Relaxed structures: P4/nmm SnO(001) on Fd-3m La2Sn2O7(100)

4 cells of SnO(001) on 1 of La2Sn2O7(100), with [010] along [011]; the film is strained by −0.3% and −0.3% in the plane and +0.7% along its normal. The learned potential PET-MAD placed the film on the substrate, for up to three pairs of terminations. DFT then relaxed up to 6 Å on each side of the interface, with the rest of the substrate held and the rest of the film rigid, and the same atoms of each slab alone.

The interface (14 La, 89 O and 54 Sn atoms), relaxed in r2SCAN+rVV10:
157
Lattice="7.5693 0 0 0 7.5693 0 0 0 57.6" pbc="T T F"
O 2.099 5.888 6.641
O 5.457 5.877 6.632
La 7.564 5.438 7.479
Sn 3.781 5.92 7.65
O 3.782 0.034 8.832
O 7.566 7.157 8.985
O 2.341 5.162 9.121
O 5.231 5.166 9.12
O 0 3.719 9.573
La 1.871 7.433 10.205
La 5.694 7.432 10.206
Sn 1.823 3.87 10.512
Sn 5.745 3.87 10.51
O 3.784 3.662 11.24
O 1.549 2.185 11.601
O 6.021 2.187 11.601
O 3.783 7.54 11.711
O 1.559 5.381 11.796
O 6.011 5.38 11.794
O 7.566 0.009 12.227
Sn 0 1.873 13.034
La 3.784 1.853 13.008
Sn 0 5.726 13.1
La 3.785 5.713 13.068
O 0 3.785 13.91
O 1.554 1.554 14.388
O 6.015 1.554 14.388
O 3.785 3.785 14.388
O 1.554 6.015 14.388
O 6.015 6.015 14.388
O 3.785 0 14.866
Sn 1.892 0 15.726
Sn 5.677 0 15.726
La 1.892 3.785 15.726
La 5.677 3.785 15.726
O 0 0 16.586
O 2.23 1.554 17.064
O 5.339 1.554 17.064
O 0 3.785 17.064
O 2.23 6.015 17.064
O 5.339 6.015 17.064
O 3.785 3.785 17.542
La 0 1.892 18.402
Sn 3.785 1.892 18.402
La 0 5.677 18.402
Sn 3.785 5.677 18.402
O 3.785 0 19.262
O 0 0 19.74
O 2.23 2.23 19.74
O 5.339 2.23 19.74
O 2.23 5.339 19.74
O 5.339 5.339 19.74
O 0 3.785 20.218
Sn 1.904 3.775 21.072
Sn 5.665 3.799 21.08
La 1.918 7.495 21.073
La 5.651 7.516 21.064
O 3.784 3.785 21.901
O 5.888 2.202 22.382
O 1.621 5.293 22.432
O 3.806 7.45 22.415
O 1.573 2.185 22.455
O 6.032 5.251 22.574
O 7.564 0.005 22.717
Sn 7.436 1.802 23.566
La 3.72 1.878 23.712
La 3.82 5.557 23.87
Sn 0.129 5.675 23.875
O 0.14 3.44 24.631
O 6.043 1.284 25.061
O 4.118 3.598 25.121
O 3.439 0.053 25.227
O 5.687 5.821 25.707
Sn 5.056 0.002 26.347
La 6.022 3.516 26.251
O 5.375 1.544 27.704
O 4.36 6.77 28.154
Sn 1.023 0.684 29.1
Sn 4.731 4.828 29.135
Sn 0.96 4.497 29.202
Sn 4.827 0.689 29.461
O 6.726 0.638 30.3
O 2.911 0.699 30.316
O 1.025 2.576 30.287
O 2.9 4.536 30.285
O 1.041 6.398 30.316
O 4.816 2.476 30.501
O 6.769 4.521 30.485
O 4.835 6.391 30.644
Sn 2.902 2.617 31.484
Sn 6.727 2.612 31.519
Sn 2.841 6.375 31.558
Sn 6.793 6.366 31.606
Sn 1.041 0.704 34.079
Sn 4.826 0.704 34.079
Sn 1.041 4.488 34.079
Sn 4.826 4.488 34.079
O 2.933 0.705 35.235
O 6.718 0.705 35.235
O 1.041 2.595 35.235
O 4.826 2.595 35.235
O 2.933 4.489 35.235
O 6.718 4.489 35.235
O 1.041 6.38 35.235
O 4.826 6.38 35.235
Sn 2.933 2.596 36.392
Sn 6.718 2.596 36.392
Sn 2.933 6.381 36.392
Sn 6.718 6.381 36.392
Sn 1.041 0.704 38.881
Sn 4.826 0.704 38.881
Sn 1.041 4.488 38.881
Sn 4.826 4.488 38.881
O 2.933 0.705 40.037
O 6.718 0.705 40.037
O 1.041 2.595 40.037
O 4.826 2.595 40.037
O 2.933 4.489 40.037
O 6.718 4.489 40.037
O 1.041 6.38 40.037
O 4.826 6.38 40.037
Sn 2.933 2.596 41.194
Sn 6.718 2.596 41.194
Sn 2.933 6.381 41.194
Sn 6.718 6.381 41.194
Sn 1.041 0.704 43.683
Sn 4.826 0.704 43.683
Sn 1.041 4.488 43.683
Sn 4.826 4.488 43.683
O 2.933 0.705 44.84
O 6.718 0.705 44.84
O 1.041 2.595 44.84
O 4.826 2.595 44.84
O 2.933 4.489 44.84
O 6.718 4.489 44.84
O 1.041 6.38 44.84
O 4.826 6.38 44.84
Sn 2.933 2.596 45.996
Sn 6.718 2.596 45.996
Sn 2.933 6.381 45.996
Sn 6.718 6.381 45.996
Sn 1.036 0.708 48.584
Sn 4.821 0.708 48.584
Sn 1.036 4.492 48.584
Sn 4.821 4.492 48.584
O 2.928 0.708 49.74
O 6.712 0.708 49.74
O 1.035 2.6 49.739
O 4.819 2.6 49.739
O 2.928 4.493 49.74
O 6.712 4.493 49.74
O 1.035 6.385 49.739
O 4.819 6.385 49.739
Sn 2.928 2.599 50.906
Sn 6.713 2.599 50.906
Sn 2.928 6.384 50.906
Sn 6.713 6.384 50.906

The strained slab of P4/nmm SnO(001) alone (40 O and 40 Sn atoms), relaxed in r2SCAN+rVV10:
80
Lattice="7.5693 0 0 0 7.5693 0 0 0 35.84" pbc="T T F"
Sn 0.993 0.066 7.091
Sn 4.778 0.066 7.091
Sn 0.994 3.851 7.091
Sn 4.778 3.85 7.091
O 2.886 0.066 8.253
O 6.67 0.066 8.252
O 0.994 1.958 8.252
O 4.778 1.958 8.252
O 2.886 3.85 8.253
O 6.671 3.85 8.253
O 0.993 5.743 8.253
O 4.778 5.743 8.252
Sn 2.886 1.958 9.409
Sn 6.671 1.958 9.409
Sn 2.886 5.743 9.409
Sn 6.67 5.743 9.409
Sn 0.998 0.064 11.963
Sn 4.782 0.064 11.963
Sn 0.998 3.848 11.963
Sn 4.782 3.848 11.963
O 2.89 0.065 13.119
O 6.674 0.065 13.119
O 0.997 1.955 13.119
O 4.782 1.955 13.119
O 2.89 3.85 13.119
O 6.674 3.85 13.119
O 0.997 5.74 13.119
O 4.782 5.74 13.119
Sn 2.89 1.956 14.276
Sn 6.674 1.956 14.276
Sn 2.89 5.741 14.276
Sn 6.674 5.741 14.276
Sn 0.998 0.064 16.765
Sn 4.782 0.064 16.765
Sn 0.998 3.848 16.765
Sn 4.782 3.848 16.765
O 2.89 0.065 17.922
O 6.674 0.065 17.922
O 0.997 1.955 17.921
O 4.782 1.955 17.921
O 2.89 3.85 17.922
O 6.674 3.85 17.922
O 0.997 5.74 17.921
O 4.782 5.74 17.921
Sn 2.89 1.956 19.078
Sn 6.674 1.956 19.078
Sn 2.89 5.741 19.078
Sn 6.674 5.741 19.078
Sn 0.998 0.064 21.568
Sn 4.782 0.064 21.568
Sn 0.998 3.848 21.568
Sn 4.782 3.848 21.568
O 2.89 0.065 22.724
O 6.674 0.065 22.724
O 0.997 1.955 22.724
O 4.782 1.955 22.724
O 2.89 3.85 22.724
O 6.674 3.85 22.724
O 0.997 5.74 22.724
O 4.782 5.74 22.724
Sn 2.89 1.956 23.881
Sn 6.674 1.956 23.881
Sn 2.89 5.741 23.881
Sn 6.674 5.741 23.881
Sn 0.993 0.068 26.469
Sn 4.778 0.068 26.469
Sn 0.993 3.853 26.469
Sn 4.778 3.853 26.469
O 2.884 0.068 27.624
O 6.669 0.068 27.624
O 0.991 1.96 27.624
O 4.776 1.96 27.624
O 2.884 3.853 27.624
O 6.669 3.853 27.624
O 0.991 5.745 27.624
O 4.776 5.745 27.624
Sn 2.885 1.96 28.791
Sn 6.67 1.96 28.791
Sn 2.885 5.744 28.791
Sn 6.67 5.744 28.791

The interface (14 La, 89 O and 54 Sn atoms), relaxed in r2SCAN+rVV10:
157
Lattice="7.5693 0 0 0 7.5693 0 0 0 57.6" pbc="T T F"
O 2.371 5.312 6.653
La 0.355 5.143 7.868
Sn 3.703 5.51 8.037
O 5.357 4.564 8.619
O 4.165 7.289 8.724
O 0.045 7.038 8.897
O 2.5 2.347 9.232
O 2.227 5.332 9.359
O 0.009 3.722 9.726
La 2.046 0.318 10.026
La 5.886 7.566 10.355
Sn 5.741 3.844 10.533
Sn 1.935 3.702 10.563
O 3.889 3.81 11.356
O 3.84 0.027 11.645
O 6.057 2.164 11.614
O 6.036 5.465 11.658
O 1.599 2.163 11.846
O 1.573 5.165 11.928
O 0.005 0 12.259
La 3.709 5.725 13.043
La 3.775 1.84 13.095
Sn 0.015 1.865 13.114
Sn 0.011 5.699 13.108
O 0 3.785 13.949
O 1.554 1.554 14.427
O 6.015 1.554 14.427
O 3.785 3.785 14.427
O 1.554 6.015 14.427
O 6.015 6.015 14.427
O 3.785 0 14.905
Sn 1.892 0 15.765
Sn 5.677 0 15.765
La 1.892 3.785 15.765
La 5.677 3.785 15.765
O 0 0 16.625
O 2.23 1.554 17.103
O 5.339 1.554 17.103
O 0 3.785 17.103
O 2.23 6.015 17.103
O 5.339 6.015 17.103
O 3.785 3.785 17.581
La 0 1.892 18.441
Sn 3.785 1.892 18.441
La 0 5.677 18.441
Sn 3.785 5.677 18.441
O 3.785 0 19.301
O 0 0 19.779
O 2.23 2.23 19.779
O 5.339 2.23 19.779
O 2.23 5.339 19.779
O 5.339 5.339 19.779
O 0 3.785 20.257
La 1.942 0.019 21.107
La 5.627 0.072 21.147
Sn 1.919 3.772 21.091
Sn 5.652 3.768 21.104
O 3.78 3.781 21.95
O 6.152 2.218 22.33
O 1.609 2.194 22.357
O 5.889 5.326 22.527
O 3.764 7.535 22.544
O 1.62 5.327 22.565
O 7.531 7.483 22.841
Sn 7.509 5.632 23.644
Sn 0.085 1.847 23.659
La 3.774 5.517 23.84
La 3.502 1.768 24.151
O 0.09 3.799 24.441
O 6.061 1.554 24.941
O 1.464 1.283 24.962
O 4.298 3.775 25.265
O 6.76 6.007 25.541
O 4.064 7.253 25.455
Sn 5.82 0.059 26.237
La 6.233 3.515 26.281
O 6.132 1.327 27.699
Sn 0.679 7.075 29.135
Sn 0.702 3.302 29.234
Sn 4.539 7.053 29.202
Sn 4.489 3.298 29.255
O 0.713 1.391 30.303
O 4.474 1.382 30.316
O 2.608 7.065 30.324
O 2.59 3.285 30.358
O 6.384 3.285 30.395
O 0.701 5.17 30.394
O 6.387 7.055 30.359
O 4.5 5.174 30.451
Sn 2.592 1.362 31.482
Sn 6.39 1.378 31.483
Sn 2.588 5.207 31.526
Sn 6.398 5.184 31.555
Sn 0.706 3.299 34.021
Sn 4.49 3.299 34.021
Sn 0.706 7.084 34.021
Sn 4.49 7.084 34.021
O 0.705 1.406 35.177
O 4.49 1.406 35.177
O 2.598 3.3 35.177
O 6.382 3.3 35.177
O 0.705 5.191 35.177
O 4.49 5.191 35.177
O 2.598 7.085 35.177
O 6.382 7.085 35.177
Sn 2.598 1.407 36.334
Sn 6.382 1.407 36.334
Sn 2.598 5.192 36.334
Sn 6.382 5.192 36.334
Sn 0.706 3.299 38.823
Sn 4.49 3.299 38.823
Sn 0.706 7.084 38.823
Sn 4.49 7.084 38.823
O 0.705 1.406 39.979
O 4.49 1.406 39.979
O 2.598 3.3 39.98
O 6.382 3.3 39.98
O 0.705 5.191 39.979
O 4.49 5.191 39.979
O 2.598 7.085 39.98
O 6.382 7.085 39.98
Sn 2.598 1.407 41.136
Sn 6.382 1.407 41.136
Sn 2.598 5.192 41.136
Sn 6.382 5.192 41.136
Sn 0.706 3.299 43.625
Sn 4.49 3.299 43.625
Sn 0.706 7.084 43.625
Sn 4.49 7.084 43.625
O 0.705 1.406 44.782
O 4.49 1.406 44.782
O 2.598 3.3 44.782
O 6.382 3.3 44.782
O 0.705 5.191 44.782
O 4.49 5.191 44.782
O 2.598 7.085 44.782
O 6.382 7.085 44.782
Sn 2.598 1.407 45.938
Sn 6.382 1.407 45.938
Sn 2.598 5.192 45.938
Sn 6.382 5.192 45.938
Sn 0.701 3.303 48.527
Sn 4.486 3.303 48.527
Sn 0.701 7.088 48.527
Sn 4.486 7.088 48.527
O 0.699 1.411 49.681
O 4.484 1.411 49.681
O 2.592 3.304 49.682
O 6.377 3.304 49.682
O 0.699 5.196 49.681
O 4.484 5.196 49.681
O 2.592 7.088 49.682
O 6.377 7.088 49.682
Sn 2.593 1.41 50.849
Sn 6.378 1.41 50.849
Sn 2.593 5.195 50.849
Sn 6.378 5.195 50.849

The interface (14 La, 89 O and 54 Sn atoms), relaxed in r2SCAN+rVV10:
157
Lattice="7.5693 0 0 0 7.5693 0 0 0 56" pbc="T T F"
Sn 3.788 1.858 6.804
La 7.564 5.153 6.833
O 3.788 7.557 7.364
O 7.568 7.235 7.594
O 2.194 2.33 7.843
O 5.38 2.328 7.847
O 1.998 5.298 7.887
O 5.567 5.295 7.888
O 0 3.703 8.632
La 1.86 7.494 8.93
La 5.706 7.495 8.935
Sn 1.9 3.805 9.274
Sn 5.671 3.805 9.277
O 3.785 3.799 10.079
O 3.782 7.556 10.399
O 1.6 2.229 10.568
O 5.968 2.231 10.569
O 1.589 5.351 10.599
O 5.979 5.352 10.596
O 7.565 0.002 10.957
Sn -0.001 1.875 11.829
La 3.782 1.855 11.794
La 3.783 5.716 11.818
Sn 0 5.702 11.852
O 0 3.785 12.715
O 1.554 1.554 13.193
O 6.015 1.554 13.193
O 3.785 3.785 13.193
O 1.554 6.015 13.193
O 6.015 6.015 13.193
O 3.785 0 13.671
Sn 1.892 0 14.531
Sn 5.677 0 14.531
La 1.892 3.785 14.531
La 5.677 3.785 14.531
O 0 0 15.391
O 2.23 1.554 15.869
O 5.339 1.554 15.869
O 0 3.785 15.869
O 2.23 6.015 15.869
O 5.339 6.015 15.869
O 3.785 3.785 16.347
La 0 1.892 17.207
Sn 3.785 1.892 17.207
La 0 5.677 17.207
Sn 3.785 5.677 17.207
O 3.785 0 18.067
O 0 0 18.545
O 2.23 2.23 18.545
O 5.339 2.23 18.545
O 2.23 5.339 18.545
O 5.339 5.339 18.545
O 0 3.785 19.023
La 1.927 0.002 19.89
La 5.649 0.002 19.872
Sn 1.891 3.786 19.869
Sn 5.677 3.785 19.852
O 3.787 3.785 20.791
O 1.592 2.208 21.187
O 6.002 2.221 21.163
O 1.585 5.363 21.194
O 5.993 5.353 21.162
O 3.805 -0.001 21.373
O 7.564 0.002 21.644
Sn 0.008 1.887 22.46
Sn 7.559 5.689 22.464
La 3.842 1.998 22.604
La 3.826 5.564 22.593
O 0.1 3.788 23.148
O 1.62 1.471 23.814
O 1.56 6.108 23.84
O 6.096 1.694 23.877
O 6.053 5.867 23.871
O 4.088 3.787 24.029
La 6.136 3.781 24.871
Sn 1.328 0.02 25.071
O 2.989 7.463 26.197
Sn 4.103 5.89 26.948
Sn 4.351 1.753 27.298
Sn 0.61 1.619 27.498
Sn 0.54 5.563 27.46
O 0.653 3.58 28.309
O 2.498 5.519 28.403
O 4.469 7.442 28.438
O 2.468 1.694 28.505
O 6.402 1.68 28.563
O 4.41 3.432 28.745
O 6.431 5.489 28.702
O 0.644 7.386 28.665
Sn 2.542 3.636 29.615
Sn 2.59 7.378 29.648
Sn 6.266 3.599 29.69
Sn 6.254 7.363 29.712
Sn 0.639 1.703 32.209
Sn 4.424 1.703 32.209
Sn 0.639 5.488 32.209
Sn 4.424 5.488 32.209
O 2.531 1.704 33.365
O 6.316 1.704 33.365
O 0.639 3.595 33.365
O 4.424 3.595 33.365
O 2.531 5.489 33.365
O 6.316 5.489 33.365
O 0.639 7.38 33.365
O 4.424 7.38 33.365
Sn 2.531 3.596 34.522
Sn 6.316 3.596 34.522
Sn 2.531 7.381 34.522
Sn 6.316 7.381 34.522
Sn 0.639 1.703 37.011
Sn 4.424 1.703 37.011
Sn 0.639 5.488 37.011
Sn 4.424 5.488 37.011
O 2.531 1.704 38.168
O 6.316 1.704 38.168
O 0.639 3.595 38.167
O 4.424 3.595 38.167
O 2.531 5.489 38.168
O 6.316 5.489 38.168
O 0.639 7.38 38.167
O 4.424 7.38 38.167
Sn 2.531 3.596 39.324
Sn 6.316 3.596 39.324
Sn 2.531 7.381 39.324
Sn 6.316 7.381 39.324
Sn 0.639 1.703 41.814
Sn 4.424 1.703 41.814
Sn 0.639 5.488 41.814
Sn 4.424 5.488 41.814
O 2.531 1.704 42.97
O 6.316 1.704 42.97
O 0.639 3.595 42.97
O 4.424 3.595 42.97
O 2.531 5.489 42.97
O 6.316 5.489 42.97
O 0.639 7.38 42.97
O 4.424 7.38 42.97
Sn 2.531 3.596 44.127
Sn 6.316 3.596 44.127
Sn 2.531 7.381 44.127
Sn 6.316 7.381 44.127
Sn 0.634 1.707 46.715
Sn 4.419 1.707 46.715
Sn 0.634 5.492 46.715
Sn 4.419 5.492 46.715
O 2.526 1.708 47.87
O 6.31 1.708 47.87
O 0.633 3.6 47.87
O 4.418 3.6 47.87
O 2.526 5.492 47.87
O 6.31 5.492 47.87
O 0.633 7.385 47.87
O 4.418 7.385 47.87
Sn 2.526 3.599 49.037
Sn 6.311 3.599 49.037
Sn 2.526 7.384 49.037
Sn 6.311 7.384 49.037
